Relaxed structures: Fm-3m NdSe(100) on Fm-3m NdSb(100)

9 cells of NdSe(100) on 8 of NdSb(100), with [01-1] along [001]; the film is strained by +1.1% and +1.1% in the plane and +0.0% along its normal. The learned potential PET-MAD placed the film on the substrate, for up to three pairs of terminations. DFT then relaxed up to 6 Å on each side of the interface, with the rest of the substrate held and the rest of the film rigid, and the same atoms of each slab alone.

The interface (68 Nd, 32 Sb and 36 Se atoms), relaxed in r2SCAN+rVV10:
136
Lattice="9.0317 9.0317 0 -9.0317 9.0317 0 0 0 35.84" pbc="T T F"
Sb -0.003 0.017 6.64
Sb -4.519 4.532 6.64
Sb -0.003 4.532 6.64
Sb 4.513 4.532 6.64
Sb -4.519 9.048 6.64
Sb -0.003 9.048 6.64
Sb 4.512 9.048 6.64
Sb -0.003 13.564 6.64
Nd -2.258 2.276 6.796
Nd 2.258 2.276 6.796
Nd -6.774 6.792 6.796
Nd -2.258 6.792 6.796
Nd 2.258 6.792 6.796
Nd 6.773 6.792 6.796
Nd -2.258 11.307 6.796
Nd 2.258 11.307 6.796
Nd 0 0.011 9.955
Sb -2.262 2.27 9.972
Sb 2.254 2.27 9.972
Nd -4.516 4.527 9.955
Nd 0 4.527 9.955
Nd 4.516 4.527 9.955
Sb -6.778 6.786 9.972
Sb -2.262 6.786 9.972
Sb 2.254 6.786 9.972
Sb 6.77 6.786 9.972
Nd -4.516 9.043 9.955
Nd 0 9.043 9.955
Nd 4.516 9.043 9.955
Sb -2.262 11.302 9.972
Sb 2.254 11.302 9.972
Nd 0 13.559 9.955
Sb -0.009 0.01 13.132
Nd 2.244 2.283 13.15
Sb -4.517 4.518 13.134
Sb -0.001 4.527 13.133
Sb 4.514 4.534 13.133
Sb -4.517 9.042 13.104
Sb 0.006 9.042 13.135
Sb -0.001 13.557 13.133
Nd -2.245 6.771 13.153
Nd 2.269 6.799 13.165
Nd 6.759 6.796 13.165
Sb 4.515 9.042 13.151
Nd -2.245 11.313 13.152
Nd 2.27 11.286 13.165
Nd 6.759 11.288 13.165
Nd 2.244 15.801 13.15
Nd -4.521 9.042 16.088
Nd -0.003 4.527 16.187
Nd -4.514 4.566 16.198
Nd -8.99 9.041 16.191
Nd -0.041 9.041 16.203
Nd -4.514 13.516 16.195
Nd -0.004 13.557 16.187
Nd 4.517 9.041 16.296
Sb 2.24 2.286 16.438
Sb -2.244 6.77 16.445
Sb -2.243 11.313 16.443
Sb 2.241 15.796 16.439
Sb 2.294 6.821 16.537
Sb 6.738 6.819 16.541
Sb 2.294 11.262 16.536
Sb 6.738 11.264 16.54
Nd 4.566 6.116 19.535
Nd 1.64 9.029 19.525
Nd 7.472 9.029 19.542
Nd 4.566 11.947 19.533
Nd 1.627 2.931 19.607
Nd -1.542 6.101 19.614
Se 4.555 9.032 19.565
Nd -1.541 11.96 19.612
Nd 1.628 15.129 19.608
Se -4.474 5.95 19.662
Se -7.544 9.031 19.669
Se -1.387 9.031 19.656
Se -4.474 12.107 19.665
Se -1.402 3.066 19.837
Se 1.497 5.963 19.846
Se 1.497 12.095 19.85
Se -1.401 14.993 19.834
Nd -4.455 9.026 19.859
Se 1.556 3.004 22.627
Se -1.462 6.022 22.628
Se 4.562 6.019 22.581
Se 1.551 9.03 22.578
Nd 4.563 9.03 22.649
Se 7.573 9.03 22.582
Se -1.463 12.037 22.628
Se 4.562 12.041 22.58
Se 1.555 15.055 22.627
Nd -1.443 3.024 22.746
Nd -4.47 6.013 22.672
Nd -7.489 9.03 22.675
Se -4.472 9.03 22.698
Nd -1.454 9.03 22.671
Nd -4.47 12.047 22.673
Nd -1.443 15.035 22.745
Nd 1.536 6.003 22.75
Nd 1.536 12.056 22.751
Se -1.461 3.01 25.605
Nd 1.551 3.01 25.646
Se -4.471 6.02 25.605
Nd -1.46 6.021 25.646
Se 1.55 6.02 25.605
Nd 4.561 6.021 25.646
Se -7.482 9.031 25.605
Nd -4.47 9.031 25.646
Se -1.461 9.031 25.605
Nd 1.551 9.031 25.646
Se 4.561 9.031 25.605
Nd 7.572 9.031 25.646
Se -4.471 12.041 25.605
Nd -1.46 12.042 25.646
Se 1.55 12.041 25.605
Nd 4.561 12.042 25.646
Se -1.461 15.052 25.605
Nd 1.551 15.053 25.646
Nd -1.464 3.014 28.51
Nd -4.474 6.025 28.51
Nd 1.547 6.025 28.51
Nd -7.485 9.035 28.51
Nd -1.464 9.035 28.51
Nd 4.557 9.035 28.51
Nd -4.474 12.046 28.51
Nd 1.547 12.046 28.51
Nd -1.464 15.057 28.51
Se 1.548 3.014 28.818
Se -1.463 6.025 28.818
Se 4.558 6.025 28.818
Se -4.473 9.036 28.818
Se 1.548 9.036 28.818
Se 7.569 9.036 28.818
Se -1.463 12.046 28.818
Se 4.558 12.046 28.818
Se 1.548 15.057 28.818

The strained slab of Fm-3m NdSe(100) alone (36 Nd and 36 Se atoms), relaxed in r2SCAN+rVV10:
72
Lattice="9.0317 9.0317 0 -9.0317 9.0317 0 0 0 23.04" pbc="T T F"
Se -1.454 3.008 6.958
Se -4.464 6.018 6.958
Se 1.557 6.018 6.958
Se -7.475 9.029 6.958
Se -1.454 9.029 6.958
Se 4.568 9.029 6.958
Se -4.464 12.04 6.958
Se 1.557 12.04 6.958
Se -1.453 15.05 6.958
Nd 1.557 3.008 7.316
Nd -1.454 6.019 7.316
Nd 4.567 6.019 7.316
Nd -4.464 9.029 7.316
Nd 1.557 9.029 7.316
Nd 7.578 9.029 7.316
Nd -1.454 12.04 7.316
Nd 4.567 12.04 7.316
Nd 1.557 15.05 7.316
Nd -1.453 3.005 10.032
Nd -4.463 6.016 10.032
Nd 1.558 6.017 10.032
Nd -7.473 9.027 10.032
Nd -1.453 9.027 10.031
Nd 4.569 9.027 10.031
Nd -4.463 12.037 10.032
Nd 1.558 12.037 10.032
Nd -1.453 15.048 10.032
Se 1.558 3.006 10.134
Se -1.452 6.016 10.134
Se 4.569 6.016 10.134
Se -4.463 9.027 10.134
Se 1.558 9.027 10.134
Se 7.579 9.027 10.134
Se -1.452 12.037 10.134
Se 4.569 12.037 10.134
Se 1.558 15.048 10.134
Se -1.452 3.003 13.012
Se -4.462 6.013 13.012
Se 1.559 6.013 13.012
Se -7.473 9.024 13.012
Se -1.452 9.024 13.012
Se 4.569 9.024 13.012
Se -4.462 12.034 13.012
Se 1.559 12.034 13.012
Se -1.452 15.045 13.012
Nd 1.56 3.003 13.053
Nd -1.451 6.014 13.053
Nd 4.57 6.014 13.053
Nd -4.461 9.024 13.053
Nd 1.56 9.024 13.053
Nd 7.581 9.024 13.053
Nd -1.451 12.035 13.053
Nd 4.57 12.035 13.053
Nd 1.56 15.046 13.053
Nd -1.455 3.007 15.918
Nd -4.465 6.018 15.918
Nd 1.556 6.018 15.918
Nd -7.476 9.028 15.918
Nd -1.455 9.028 15.918
Nd 4.566 9.028 15.918
Nd -4.465 12.039 15.918
Nd 1.556 12.039 15.918
Nd -1.455 15.049 15.918
Se 1.557 3.007 16.226
Se -1.454 6.018 16.226
Se 4.567 6.018 16.226
Se -4.465 9.028 16.226
Se 1.557 9.028 16.226
Se 7.578 9.028 16.226
Se -1.454 12.039 16.226
Se 4.567 12.039 16.226
Se 1.557 15.05 16.226
